Relaxed structures: amorphous SiO2/HfO2 with an oxide layer of 50% Rb and 50% Y

Each slab has the added oxide between SiO2 below and HfO2 above. Learned potentials melted, quenched and relaxed it. DFT then relaxed only its middle, for up to 12 steps.

A slab (Hf24O104Rb4Si24Y4), relaxed in r2SCAN:
160
Lattice="10.5 0 0 0 10.5 0 0 0 29" pbc="T T F"
O 0.461 9.756 5.024
O 0.655 1.933 5.129
O 9.621 7.134 5.219
O 3.019 0.403 5.456
O 9.746 4.379 5.523
Si 1.363 0.512 5.633
Si 9.87 8.713 5.717
O 8.379 9.39 5.707
Si 10.28 2.947 6.114
O 5.738 10.232 6.136
Si 9.252 5.818 6.167
Si 4.124 10.233 6.514
O 7.651 5.815 6.572
O 4.944 6.432 6.65
O 3.642 8.702 6.574
O 8.962 2.128 6.652
Si 7.14 9.61 6.764
O 2.16 6.698 7.113
O 1.25 0.537 7.249
O 0.056 8.493 7.17
Si 3.674 7.267 7.285
O 0.745 3.134 7.429
Si 6.43 6.566 7.365
O 6.796 8.162 7.428
O 10.139 5.967 7.523
Si 0.728 7.141 7.765
O 7.773 0.113 7.877
O 4.055 0.388 8.007
Si 8.644 1.46 8.104
Si 0.999 1.764 8.286
Rb 4.66 2.927 8.636
O 10.038 1.313 8.903
O 6.143 5.999 8.886
O 3.961 7.389 8.88
O 7.74 2.347 9.128
O 1.242 7.353 9.319
O 1.973 1.784 9.539
O 8.738 5.682 9.742
Rb 5.853 9.31 9.802
Si 2.686 7.939 9.865
O 2.514 9.55 9.904
Si 7.238 5.651 10.122
Si 2.439 0.541 10.53
O 6.706 4.179 10.604
Si 7.391 2.745 10.678
O 3.865 1.095 10.929
Rb 0.356 5.005 11.076
O 6.194 1.811 11.162
O 3.101 7.422 11.309
O 6.875 6.582 11.424
O 8.603 2.543 11.74
O 1.493 0.539 11.837
Si 4.997 1.201 12.061
O 5.523 10.16 12.254
O 7.616 8.64 12.638
Si 7.598 7.018 12.805
O 10.287 9.302 12.78
Si 2.863 7.22 12.931
O 9.225 6.779 12.952
O 1.222 7.116 13.015
Si 0.657 0.123 13.18
Si 6.76 9.833 13.239
Si 8.662 1.965 13.303
O 3.418 5.797 13.404
O 7.661 0.671 13.478
O 10.175 1.39 13.496
O 4.54 1.742 13.461
Si 10.363 7.838 13.498
O 3.517 8.338 13.889
O 6.915 6.383 14.122
O 8.436 3.155 14.339
O 6.052 9.256 14.54
O 1.567 10.341 14.489
Y 4.179 0.188 14.989
O 10.337 8.058 15.097
Y 4.475 6.436 15.154
Rb 1.056 3.761 15.263
O 5.393 4.172 15.355
Y 7.452 4.686 15.539
Hf 1.494 8.921 16.144
O 3.422 2.243 16.239
O 2.816 7.397 16.333
O 5.927 0.457 16.436
Si 4.311 3.6 16.431
Y 7.182 9.055 16.382
O 3.337 4.891 16.587
O 3.006 10.121 16.662
O 6.229 6.997 16.808
O 8.438 5.09 17.419
O 0.69 10.31 17.595
O 0.832 2.407 17.835
O 5.215 3.277 17.773
O 0.849 7.74 17.844
O 8.488 7.957 17.818
O 8.108 10.458 17.828
O 8.106 2.47 17.921
O 0.892 5.195 17.872
Hf 2.529 1.138 17.981
Hf 2.565 6.335 18.108
O 4.769 8.544 18.123
Hf 6.382 1.284 18.188
Hf 9.723 1.166 18.342
Hf 9.725 6.343 18.299
Si 5.667 7.173 18.347
O 4.59 6.012 18.6
O 4.438 0.911 18.654
Hf 1.052 3.735 19.451
Hf 8.047 3.852 19.463
Hf 0.953 8.961 19.495
Hf 8.131 9.047 19.495
O 2.501 10.198 19.54
Hf 4.792 4.137 19.594
O 2.777 4.788 19.552
O 6.498 7.609 19.71
Hf 4.465 9.687 19.677
O 6.443 10.282 19.678
O 2.537 2.296 19.829
O 6.531 5.036 19.758
O 9.732 4.951 19.782
O 9.801 10.225 19.79
O 9.765 2.382 19.948
O 2.545 7.565 19.853
O 6.296 2.506 19.961
O 9.758 7.621 19.977
O 1.01 3.505 21.584
O 4.507 3.506 21.581
O 8.008 3.507 21.581
O 1.012 8.758 21.577
O 4.51 8.756 21.579
O 8.012 8.758 21.578
O 1.009 0.978 21.777
O 4.509 0.979 21.774
O 8.011 0.981 21.775
O 1.006 6.229 21.778
O 4.51 6.23 21.776
O 8.007 6.229 21.776
Hf 2.759 2.093 22.065
Hf 6.26 2.094 22.063
Hf 9.761 2.095 22.067
Hf 2.758 7.343 22.061
Hf 6.259 7.345 22.062
Hf 9.757 7.343 22.064
Hf 1.008 4.757 23.167
Hf 4.508 4.757 23.166
Hf 8.006 4.757 23.166
Hf 1.009 10.005 23.165
Hf 4.509 10.007 23.163
Hf 8.01 10.008 23.163
O 2.759 3.461 23.538
O 6.258 3.461 23.536
O 9.76 3.462 23.538
O 2.758 8.711 23.532
O 6.261 8.713 23.534
O 9.759 8.712 23.535
O 2.76 0.652 23.591
O 6.258 0.653 23.588
O 9.758 0.654 23.593
O 2.758 5.903 23.589
O 6.258 5.903 23.59
O 9.755 5.903 23.592

A slab (Hf24O104Rb4Si24Y4), relaxed in r2SCAN:
160
Lattice="10.5 0 0 0 10.5 0 0 0 30" pbc="T T F"
O 3.448 8.718 5.496
O 6.03 9.548 5.626
O 0.634 7.739 5.651
O 8.596 8.468 5.984
O 4.009 0.845 6.092
Si 2.166 7.961 6.222
Si 4.506 9.771 6.207
O 7.993 0.663 6.257
O 9.42 3.087 6.376
O 2.666 6.396 6.448
Si 7.485 9.611 6.399
O 9.349 5.873 6.467
Si 9.773 7.464 6.54
O 10.472 0.589 6.642
O 3.148 3.468 6.559
Si 9.185 1.55 6.935
Si 3.411 1.947 7.155
Si 9.834 4.478 7.181
Si 2.521 4.906 7.156
O 0.948 4.583 7.33
O 1.863 9.152 7.336
Si 1.078 0.036 7.697
O 2.069 1.305 7.813
O 4.611 9.432 7.805
O 7.209 9.273 7.961
O 10.144 7.732 8.117
O 8.902 1.745 8.536
O 4.399 2.02 8.452
O 3.348 5.159 8.513
O 9.188 4.302 8.67
Si 5.838 8.989 8.759
O 0.243 10.16 9.037
O 5.655 7.423 9.148
Si 10.132 8.687 9.501
Si 9.028 2.973 9.582
Si 4.704 1.023 9.7
O 5.789 10.275 9.735
O 3.404 0.287 10.246
Si 3.514 5.407 10.172
O 8.7 8.984 10.299
O 7.68 3.072 10.467
O 2.758 6.796 10.524
Si 6.187 6.851 10.541
O 7.707 6.302 10.568
O 0.497 7.971 10.648
O 10.225 2.771 10.692
O 5.329 2.028 10.799
O 5.061 5.7 10.799
O 3.061 4.063 11.007
O 7.565 0.574 11.242
Si 6.834 1.999 11.336
O 6.337 8.276 11.369
Si 7.547 9.435 11.388
O 9.871 5.163 11.555
Si 1.828 7.676 11.605
Si 3.179 0.113 11.865
Si 8.532 5.968 11.931
O 2.289 9.261 11.913
O 2.331 1.523 12.109
Si 10.312 3.699 12.052
Si 2.732 3.115 12.347
Rb 10.34 0.263 12.652
O 7.459 5.034 12.711
O 1.229 3.648 12.785
O 4.4 0.114 12.892
O 6.748 2.475 12.891
O 8.971 7.148 12.919
O 1.771 6.93 12.976
O 7.854 9.415 12.963
O 9.242 3.171 13.183
O 3.779 3.199 13.546
Si 7.702 3.659 13.53
Rb 4.553 5.991 13.79
Si 8.39 8.253 13.989
Y 5.064 1.446 14.515
O 9.504 9.088 14.788
O 7.251 3.921 15.001
O 7.282 7.622 14.975
Rb 0.959 7.268 15.618
O 6.858 1.004 15.676
Rb 1.442 2.452 15.916
O 3.973 1.151 16.333
Y 8.228 9.938 16.451
Y 7.62 6.174 16.732
Y 7.606 2.802 16.85
O 9.251 4.624 16.821
O 9.322 1.288 17
O 9.037 7.798 17.173
O 6.042 4.627 17.26
Hf 4.367 0.989 18.243
O 6.071 2.245 18.449
O 3.49 3.009 18.385
O 6.234 7.019 18.401
O 3.246 9.633 18.354
O 3.62 6.332 18.48
O 0.722 6.365 18.537
O 5.787 9.869 18.516
O 0.71 2.809 18.566
Hf 10.063 4.59 18.636
O 8.53 9.898 18.643
Hf 4.671 4.58 18.68
O 0.494 9.822 18.692
Hf 4.53 8.173 18.922
Hf 9.803 1.115 18.985
O 8.617 3.113 19.033
Hf 9.756 8.097 18.992
O 8.661 5.942 19.19
O 3.094 1.071 19.959
Hf 2.077 2.862 20.085
Hf 2.027 6.307 20.121
Hf 1.965 9.83 20.072
Hf 7.098 9.903 20.126
Hf 7.025 2.604 20.184
Hf 7.085 6.55 20.164
O 3.174 4.602 20.347
O 6.056 4.593 20.337
O 8.338 1.055 20.431
O 3.111 8.075 20.368
O 8.287 8.17 20.407
O 0.644 1.119 20.606
O 0.592 4.596 20.558
O 0.612 8.027 20.61
O 5.738 8.162 20.622
O 5.805 1.025 20.677
O 1.739 2.847 22.262
O 6.988 2.837 22.264
O 1.741 6.335 22.257
O 6.99 6.339 22.26
O 1.741 9.838 22.262
O 6.991 9.833 22.263
O 4.463 2.837 22.456
O 9.711 2.841 22.454
O 4.465 6.336 22.453
O 9.714 6.339 22.45
O 4.465 9.836 22.454
O 9.716 9.842 22.456
Hf 0.329 1.092 22.746
Hf 5.58 1.086 22.747
Hf 0.332 4.59 22.744
Hf 5.58 4.588 22.746
Hf 0.332 8.088 22.741
Hf 5.583 8.086 22.747
Hf 2.995 2.838 23.845
Hf 8.245 2.839 23.846
Hf 2.996 6.336 23.842
Hf 8.248 6.337 23.844
Hf 2.996 9.835 23.844
Hf 8.246 9.836 23.845
O 1.702 1.094 24.216
O 6.952 1.087 24.216
O 1.704 4.594 24.219
O 6.955 4.591 24.216
O 1.704 8.087 24.213
O 6.955 8.088 24.22
O 4.142 1.085 24.269
O 9.393 1.09 24.272
O 4.145 4.587 24.27
O 9.396 4.589 24.269
O 4.145 8.086 24.27
O 9.396 8.087 24.266

A slab (Hf24O104Rb4Si24Y4), relaxed in r2SCAN:
160
Lattice="10.5 0 0 0 10.5 0 0 0 29" pbc="T T F"
O 0.962 0.732 5.147
O 6.463 9.793 5.094
O 8.982 10.395 5.155
O 8.366 7.775 5.332
O 3.79 0.089 5.376
O 9.45 2.54 5.396
O 7.145 3.904 5.475
O 9.337 5.275 5.705
Si 7.912 9.303 5.673
Si 9.97 1.032 5.755
O 4.889 5.607 5.778
O 4.597 8.189 5.822
Si 5.062 9.721 5.932
Si 2.286 0.317 6.012
O 4.737 3.018 6.018
Si 8.681 3.822 6.043
Si 5.747 4.28 6.21
Si 9.066 6.73 6.387
Si 4.341 6.861 6.683
O 0.046 7.358 6.717
O 1.889 9.407 6.723
O 2.49 1.681 6.885
O 2.732 6.909 7.028
Si 3.699 2.698 7.208
Si 1.471 7.931 7.281
O 7.829 9.237 7.307
O 9.979 0.842 7.371
O 5.452 10.163 7.471
O 8.011 6.479 7.646
O 8.748 3.639 7.663
O 3.157 4.156 7.748
O 6.177 4.528 7.761
O 5.326 6.929 7.993
O 4.516 2.015 8.427
O 0.675 4.201 8.387
Si 6.609 5.971 8.367
Si 6.807 9.943 8.361
O 7.768 0.647 8.93
Si 9.398 0.872 8.871
O 1.273 8.208 8.867
Si 9.688 3.826 8.99
Si 2.129 4.206 9.034
O 9.712 2.282 9.602
O 6.318 9.054 9.631
O 10.219 10.236 9.693
Si 4.23 2.74 9.877
O 2.587 2.875 9.893
O 4.72 4.304 9.953
O 6.835 5.779 9.963
O 9.229 4.806 10.142
O 2.108 5.444 10.076
Si 0.92 9.222 10.06
O 2.264 9.976 10.632
O 4.796 6.975 10.723
Si 5.421 5.494 10.773
Si 5.774 8.301 10.992
O 4.963 1.99 11.08
O 0.322 8.294 11.28
Si 1.922 5.379 11.693
Y 8.842 6.358 11.723
O 4.637 9.247 11.723
O 7.046 7.855 11.858
Si 3.182 9.905 11.997
Rb 8.565 2.568 12.233
O 3.036 4.329 12.232
O 5.624 4.946 12.288
O 0.488 5.048 12.307
O 2.313 6.853 12.267
Si 5.002 1.569 12.679
Si 1.181 7.952 12.658
O 3.558 0.759 12.805
O 6.354 0.944 13.124
O 2.154 9.204 13.067
Si 4.34 4.408 13.168
O 8.579 5.443 13.527
O 4.652 2.888 13.648
O 0.107 7.535 13.723
O 4.051 5.348 14.407
Y 10.469 5.395 14.532
Rb 6.443 9.027 14.483
Rb 7.261 4.027 15.483
O 9.967 3.576 15.657
Rb 2.689 8.463 15.781
Y 3.223 1.879 16.228
O 4.493 0.115 16.418
Hf 3.792 5.077 16.361
O 0.706 6.416 16.414
O 2.127 3.922 16.454
O 4.86 3.449 16.594
O 4.866 6.758 16.659
O 1.277 1.44 17.229
Hf 0.229 3.323 17.391
O 9.126 8.486 18.038
O 9.319 1.945 18.142
Hf 0.015 6.968 18.136
O 1.232 8.694 18.131
O 6.542 5.043 18.229
O 9.583 5.053 18.233
Y 10.431 10.45 18.248
O 3.831 1.786 18.332
O 3.891 8.626 18.34
Hf 5.012 10.431 18.295
O 3.943 5.14 18.45
O 6.412 1.465 18.612
Hf 5.262 6.988 18.61
O 6.398 8.953 18.591
Hf 5.363 3.377 18.714
O 1.531 3.448 19.34
O 1.486 6.679 19.565
Hf 8.063 5.118 19.688
Hf 8.019 8.497 19.733
Hf 2.506 8.66 19.724
Hf 2.53 1.696 19.842
Hf 8.113 1.879 19.76
O 1.397 0.055 19.888
Hf 2.595 5.08 19.902
O 6.83 6.842 19.931
O 6.81 3.457 20.101
O 8.914 10.426 20.097
O 9.322 6.922 20.19
O 3.968 10.46 20.193
O 3.994 3.391 20.318
O 9.275 3.45 20.339
O 3.954 6.932 20.277
O 2.819 1.676 21.91
O 8.072 1.682 21.895
O 2.82 5.166 21.916
O 8.072 5.178 21.896
O 2.822 8.664 21.909
O 8.074 8.676 21.893
O 0.097 1.678 22.105
O 5.343 1.678 22.093
O 0.098 5.176 22.108
O 5.345 5.176 22.099
O 0.1 8.678 22.1
O 5.346 8.674 22.089
Hf 4.225 3.426 22.395
Hf 9.482 3.428 22.387
Hf 4.227 6.924 22.394
Hf 9.483 6.928 22.383
Hf 4.229 10.424 22.387
Hf 9.484 10.428 22.384
Hf 1.565 1.674 23.496
Hf 6.813 1.679 23.478
Hf 1.563 5.173 23.5
Hf 6.816 5.178 23.48
Hf 1.565 8.673 23.494
Hf 6.816 8.677 23.475
O 8.104 6.932 23.847
O 8.104 10.428 23.845
O 0.413 3.425 23.924
O 2.856 3.418 23.873
O 5.664 3.428 23.915
O 8.103 3.432 23.852
O 0.412 6.928 23.921
O 2.855 6.922 23.869
O 5.665 6.931 23.915
O 0.413 10.426 23.922
O 2.856 10.419 23.857
O 5.665 10.428 23.908

A slab (Hf24O104Rb4Si24Y4), relaxed in r2SCAN:
160
Lattice="10.5 0 0 0 10.5 0 0 0 29" pbc="T T F"
O 3.967 4.629 5.005
O 3.258 1.998 5.24
O 1.226 3.705 5.296
O 4.621 7.228 5.338
Si 2.859 3.557 5.6
O 6.643 5.344 5.668
Si 5.016 5.669 5.752
O 9.304 4.615 6.048
O 6.356 9.007 6.002
O 9.648 1.973 6.068
O 8.404 7.239 6.106
O 3.869 9.921 6.057
O 8.76 9.915 6.229
Si 10.417 3.417 6.279
Si 4.815 8.59 6.272
Si 8.084 5.656 6.433
Si 3.644 0.997 6.487
Si 7.81 8.662 6.634
Si 8.967 0.831 7.017
O 5.014 1.647 7.075
O 2.965 3.715 7.211
O 4.716 5.544 7.33
O 2.458 1.23 7.629
O 7.546 1.38 7.575
O 0.539 3.223 7.797
O 4.599 8.04 7.801
O 2.336 6.853 7.985
O 8.011 5.58 8.061
Si 6.07 1.26 8.223
Si 2.073 2.758 8.164
Si 3.93 6.607 8.227
O 9.85 0.458 8.312
O 7.625 8.585 8.267
O 5.637 10.237 8.591
O 10.43 6.488 8.785
O 0.984 8.976 8.877
Si 1.237 7.388 9.103
Si 9.082 5.736 9.234
Si 6.605 9.184 9.39
Si 0.1 10.199 9.525
O 5.839 2.093 9.578
O 2.492 3.257 9.618
O 4.321 6.109 9.72
O 9.269 4.295 9.956
O 8.335 6.726 10.243
O 5.648 8.197 10.235
O 0.863 0.954 10.25
O 1.716 7.305 10.646
O 7.393 9.883 10.605
O 9.827 9.433 10.722
Si 5.085 6.862 10.927
Si 5.742 2.57 11.138
Si 2.904 3.676 11.14
O 4.53 3.673 11.2
Rb 3.264 10.11 11.254
O 7.244 3.162 11.399
Si 8.753 3.722 11.395
O 2.379 5.097 11.692
Si 8.549 9.476 11.725
Si 0.724 1.631 11.775
O 6.304 6.207 11.785
Si 7.92 6.494 11.763
O 9.869 2.637 11.868
O 2.018 2.609 11.959
Si 2.388 6.69 12.031
O 3.946 7.268 11.989
O 5.245 1.448 12.197
O 8.659 5.131 12.326
O 8.283 7.935 12.399
O 0.965 0.484 12.815
O 8.457 10.473 12.918
O 1.778 7.159 13.404
Rb 5.893 9.061 13.377
Si 5.016 1.775 13.927
O 3.78 2.813 14.097
Rb 0.376 4.446 14.101
O 6.496 2.26 14.307
O 4.519 0.399 14.604
Y 8.196 1.022 14.832
O 3.479 5.526 14.894
Y 1.491 0.605 14.979
O 10.177 1.593 15.146
Rb 6.296 6.07 15.223
Hf 2.811 7.291 15.404
O 4.446 8.215 15.384
O 1.575 9.043 15.812
Hf 3.38 3.769 15.858
O 7.375 9.925 15.982
O 5.244 4.028 16.385
O 1.538 4.557 16.416
O 2.469 1.792 16.515
Y 5.175 9.969 16.702
O 2.735 7.19 17.497
O 6.824 7.37 17.606
O 7.191 2.381 17.766
Hf 1.616 8.932 17.836
Y 8.201 9.011 17.822
O 4.917 1.468 17.85
O 10.242 2.63 17.946
O 10.254 8.059 17.893
O 3.386 9.901 18.031
O 3.263 3.537 18.101
Hf 5.345 3.655 18.311
Hf 1.242 4.048 18.273
O 9.888 5.217 18.347
Hf 2.981 1.38 18.405
Hf 8.551 3.668 18.365
O 1.06 0.238 18.497
O 6.303 9.873 18.648
O 7.063 4.83 18.881
O 4.74 5.486 19.055
O 8.664 0.226 19.177
Hf 6.71 1.101 19.37
Hf 6.512 6.709 19.389
Hf 10.275 1.319 19.516
Hf 3.284 6.717 19.471
Hf 10.349 6.809 19.463
O 1.602 5.514 19.578
O 1.555 2.499 19.801
O 8.467 7.572 19.886
O 1.561 8.045 19.854
O 5.286 2.542 20.015
O 8.607 2.679 20.02
O 4.921 7.843 19.983
O 3.299 1.368 21.605
O 6.796 1.37 21.603
O 10.294 1.367 21.6
O 3.298 6.618 21.603
O 6.792 6.618 21.605
O 10.297 6.617 21.6
O 3.3 3.895 21.796
O 6.793 3.896 21.797
O 10.298 3.893 21.795
O 3.299 9.144 21.796
O 6.795 9.146 21.795
O 10.296 9.145 21.795
Hf 1.549 2.779 22.083
Hf 5.046 2.778 22.087
Hf 8.545 2.779 22.085
Hf 1.547 8.03 22.082
Hf 5.047 8.028 22.086
Hf 8.546 8.03 22.084
Hf 3.299 0.114 23.187
Hf 6.797 0.115 23.187
Hf 10.298 0.117 23.184
Hf 3.299 5.364 23.187
Hf 6.796 5.364 23.189
Hf 10.298 5.365 23.184
O 1.543 1.41 23.557
O 5.051 1.409 23.563
O 8.549 1.409 23.559
O 1.55 4.217 23.61
O 5.045 4.214 23.618
O 8.546 4.215 23.611
O 1.544 6.659 23.553
O 5.047 6.657 23.561
O 8.548 6.656 23.554
O 1.549 9.469 23.608
O 5.048 9.466 23.614
O 8.546 9.467 23.61

A slab (Hf24O104Rb4Si24Y4), relaxed in r2SCAN:
160
Lattice="10.5 0 0 0 10.5 0 0 0 30" pbc="T T F"
O 2.502 4.258 5.415
O 5.231 5.897 5.637
O 10.445 3.09 5.833
Si 3.899 4.96 6.064
O 7.493 2.953 6.259
O 7.966 6.501 6.294
Si 1.437 3.488 6.428
O 4.702 3.563 6.392
Si 9.06 3.06 6.774
Si 6.396 6.218 6.781
O 0.376 6.528 6.807
O 3.147 6.063 7.037
O 2.119 2.193 7.092
Si 6.14 3.351 7.141
Si 9.309 6.097 7.177
O 9.16 4.525 7.418
O 5.918 7.503 7.637
O 6.425 4.864 7.718
Si 1.668 5.991 7.727
O 9.197 1.808 7.807
O 1.319 4.409 7.788
O 5.834 2.175 8.211
O 5.696 10.062 8.375
O 3.481 0.656 8.457
Si 2.323 1.757 8.645
O 9.209 6.753 8.625
Si 6.169 8.598 8.796
Si 5.029 0.92 8.875
O 0.166 8.776 9.048
O 7.749 8.847 8.988
O 3.009 8.927 9.116
O 0.892 1.212 9.166
O 1.892 6.64 9.207
Si 9.854 1.72 9.29
Si 9.192 8.191 9.404
Si 1.697 8.305 9.586
O 2.941 2.874 9.683
O 9.157 0.556 10.23
O 5.66 8.018 10.259
O 9.505 2.893 10.375
O 4.956 1.41 10.477
Rb 7.063 4.611 10.609
Rb 1.053 4.551 10.685
Si 3.774 2.401 11.03
O 9.11 7.822 10.96
O 1.462 8.36 11.231
Si 9.162 1.563 11.545
Si 5.015 7.808 11.733
O 4.353 3.727 11.781
O 4.495 6.257 11.877
O 2.723 1.725 12.011
O 3.887 8.908 12.091
O 0.091 1.469 12.327
O 7.877 1.831 12.362
O 0.225 6.287 12.468
Si 9.597 7.503 12.459
Si 2.312 8.81 12.518
Si 4.018 4.989 12.8
O 6.081 7.987 12.947
O 8.29 6.662 13.022
Si 1.543 1.271 13.065
O 2.417 5.085 13.089
O 1.853 10.176 13.236
O 10.035 8.692 13.38
Rb 8.956 3.979 13.639
Si 1.391 6.256 13.613
O 2.227 7.635 13.654
Rb 5.844 0.435 13.849
Si 7.192 7.393 13.977
O 4.77 4.84 14.19
O 1.576 2.04 14.429
O 0.601 6.001 14.976
O 6.761 6.192 15.02
O 7.751 8.508 14.954
O 6.76 3.481 15.262
Si 5.887 4.805 15.42
Y 10.206 9.635 15.402
O 9.429 1.074 15.822
O 9.947 3.753 15.97
Si 0.259 5.091 16.314
Y 0.778 2.071 16.495
O 1.574 10.33 16.547
O 6.034 0.513 16.646
Y 7.625 2.002 16.681
O 1.73 4.663 16.866
O 5.415 5.099 16.91
Y 7.875 7.383 16.933
O 9.732 5.957 17.244
O 9.238 8.993 17.174
O 3.828 0.913 18.378
Hf 2.214 10.14 18.438
Hf 5.644 10.303 18.419
O 0.327 0.904 18.489
O 6.964 8.586 18.521
O 7.683 0.744 18.588
O 7.578 3.42 18.573
O 3.955 8.903 18.58
O 0.346 3.434 18.659
O 3.987 3.482 18.702
O 7.439 5.968 18.655
Hf 2.244 4.611 18.831
O 0.622 8.879 18.884
Hf 9.344 10.068 18.924
Hf 5.577 4.848 18.987
Hf 9.239 4.882 19.11
O 3.668 6.01 19.089
O 0.824 5.862 19.463
O 5.707 1.038 20.109
Hf 3.914 2.056 20.131
O 2.155 0.91 20.243
Hf 0.452 2.113 20.23
Hf 7.492 2.125 20.204
Hf 7.315 7.455 20.229
Hf 4.073 7.672 20.207
Hf 0.363 7.557 20.315
O 5.688 6.287 20.43
O 9.1 6.355 20.447
O 9.249 1.023 20.515
O 2.187 3.502 20.635
O 5.773 3.54 20.625
O 9.102 8.829 20.573
O 9.182 3.572 20.696
O 5.703 8.812 20.74
O 2.244 8.39 20.752
O 0.447 2.348 22.354
O 3.944 2.348 22.354
O 7.446 2.35 22.353
O 0.448 7.598 22.355
O 3.946 7.598 22.357
O 7.449 7.599 22.356
O 3.951 4.874 22.55
O 7.452 4.877 22.547
O 0.451 10.124 22.549
O 3.95 10.124 22.55
O 7.451 10.125 22.547
O 0.453 4.875 22.55
Hf 2.201 3.76 22.84
Hf 5.701 3.761 22.837
Hf 9.201 3.762 22.837
Hf 2.2 9.01 22.841
Hf 5.7 9.012 22.839
Hf 9.2 9.011 22.84
Hf 0.451 1.097 23.938
Hf 3.951 1.097 23.938
Hf 7.452 1.097 23.936
Hf 0.453 6.346 23.94
Hf 3.953 6.345 23.94
Hf 7.453 6.346 23.939
O 2.197 2.389 24.313
O 5.698 2.391 24.309
O 9.198 2.391 24.309
O 2.198 7.639 24.315
O 5.699 7.64 24.311
O 9.201 7.641 24.313
O 2.204 5.198 24.365
O 5.704 5.199 24.363
O 9.202 5.199 24.363
O 2.202 10.448 24.364
O 5.703 10.449 24.363
O 9.201 10.449 24.363

A slab (Hf24O104Rb4Si24Y4), relaxed in r2SCAN:
160
Lattice="10.5 0 0 0 10.5 0 0 0 29" pbc="T T F"
O 4.016 4.548 5.129
O 1.372 5.433 5.249
O 9.2 5.596 5.201
O 5.059 8.904 5.21
O 6.581 5.103 5.335
O 3.246 7.139 5.309
O 7.426 7.683 5.375
O 7.062 10.428 5.447
O 5.934 2.507 5.493
O 8.515 2.015 5.596
O 2.529 9.743 5.588
Si 2.9 5.617 5.717
O 0.161 3.307 5.769
Si 5.436 4.038 5.801
Si 7.759 6.128 5.784
O 0.315 0.647 5.899
Si 0.003 4.905 5.922
Si 3.629 8.592 5.881
Si 6.535 8.962 5.876
Si 7.073 1.446 6.027
Si 9.963 1.967 6.299
Si 1.467 10.311 6.672
O 2.956 5.472 7.342
O 5.168 4.098 7.416
O 7.894 6.068 7.395
O 0.84 8.974 7.391
O 10.377 5.223 7.521
O 3.792 8.636 7.517
O 6.391 8.9 7.515
O 7.075 1.338 7.645
O 2.117 0.875 7.746
O 9.82 1.981 7.919
O 5.305 6.587 7.875
Si 4.356 5.309 8.14
O 8.905 9.963 8.072
O 4.625 1.343 8.225
Si 5.158 8.145 8.258
Si 9.157 5.873 8.374
Si 10.129 8.93 8.477
Si 6.09 1.539 8.907
O 9.708 7.395 8.857
Si 9.574 0.727 8.952
Si 3.175 1.112 8.961
O 6.617 2.963 9.464
O 8.678 4.857 9.53
O 0.156 10.066 9.589
O 4.038 5.164 9.699
O 5.164 8.43 9.838
O 3.41 10.316 9.909
O 2.721 2.297 9.986
O 6.026 0.438 10.118
O 9.033 1.489 10.223
Si 7.483 4.038 10.298
Rb 1.654 6.561 10.615
Si 4.845 9.876 10.576
O 6.441 5.173 10.782
Si 4.862 4.945 11.117
O 4.607 3.388 11.502
Si 3.091 2.743 11.555
O 8.047 3.321 11.638
Si 9.105 2.087 11.744
O 2.172 3.974 12.079
O 4.655 9.671 12.135
O 0.032 2.661 12.223
O 10.436 5.361 12.154
O 4.398 5.938 12.243
Rb 0.959 10.346 12.394
O 8.803 0.797 12.649
O 3.09 1.564 12.61
Si 0.653 4.117 12.758
O 2.041 7.903 12.981
Rb 8.112 5.746 13.184
Y 4.392 7.795 13.267
O 6.637 7.897 13.505
O 6.563 1.066 13.848
Y 4.52 0.734 14.064
Si 8.145 0.902 14.171
O 0.777 4.154 14.416
Si 1.636 7.77 14.526
O 8.833 2.267 14.755
O 8.617 9.965 14.882
Rb 3.633 4.265 14.98
O 4.935 9.304 15.02
O 3.055 7.183 15.138
O 1.186 9.249 15.1
O 0.406 6.902 15.228
Hf 6.914 8.71 15.156
O 8.537 4.934 15.757
O 4.034 1.537 15.998
Hf 0.167 5.033 16.114
O 8.479 7.676 16.14
O 5.977 7.089 16.211
O 7.16 1.284 16.449
Hf 10.113 8.857 16.357
Hf 8.148 3.024 16.467
Y 4.108 8.145 16.746
O 1.887 4.904 17.197
Hf 7.518 6.203 17.205
O 9.977 3.358 17.291
O 6.559 4.304 17.42
O 2.787 9.788 17.589
O 9 9.929 17.71
Hf 3.937 0.954 17.824
O 5.727 9.667 17.828
O 0.563 8.147 17.94
O 9.402 5.755 18.077
Hf 7.342 0.559 18.233
O 2.651 2.291 18.494
O 5.569 1.783 18.717
O 8.059 2.472 18.723
O 7.208 7.396 18.825
Hf 2.426 4.127 18.922
O 3.977 7.636 18.927
Hf 9.389 4.087 19.169
Hf 6.056 3.615 19.28
Hf 2.319 8.966 19.319
Y 9.346 8.47 19.441
O 4.287 4.568 19.596
Hf 5.717 8.552 19.558
O 0.699 4.557 19.843
O 7.611 4.788 19.872
O 0.623 9.794 19.927
O 7.484 9.822 19.9
O 4.03 10.066 19.854
O 2.37 6.537 21.449
O 5.872 6.538 21.448
O 9.37 6.537 21.448
O 2.369 1.289 21.461
O 5.872 1.288 21.459
O 9.368 1.289 21.463
O 2.37 4.008 21.648
O 5.868 4.009 21.649
O 9.369 4.01 21.65
O 2.37 9.263 21.653
O 5.869 9.262 21.652
O 9.37 9.262 21.654
Hf 0.62 5.123 21.93
Hf 4.119 5.122 21.932
Hf 7.618 5.124 21.931
Hf 0.62 10.377 21.945
Hf 4.12 10.375 21.943
Hf 7.62 10.376 21.944
Hf 2.369 2.54 23.043
Hf 5.869 2.538 23.042
Hf 9.368 2.541 23.044
Hf 2.369 7.784 23.035
Hf 5.869 7.785 23.035
Hf 9.369 7.783 23.035
O 0.621 1.243 23.42
O 4.124 1.241 23.417
O 7.617 1.242 23.419
O 0.619 6.489 23.405
O 4.121 6.488 23.405
O 7.622 6.49 23.405
O 0.62 3.685 23.46
O 4.118 3.683 23.463
O 7.617 3.685 23.461
O 0.62 8.929 23.464
O 4.118 8.929 23.465
O 7.617 8.93 23.464
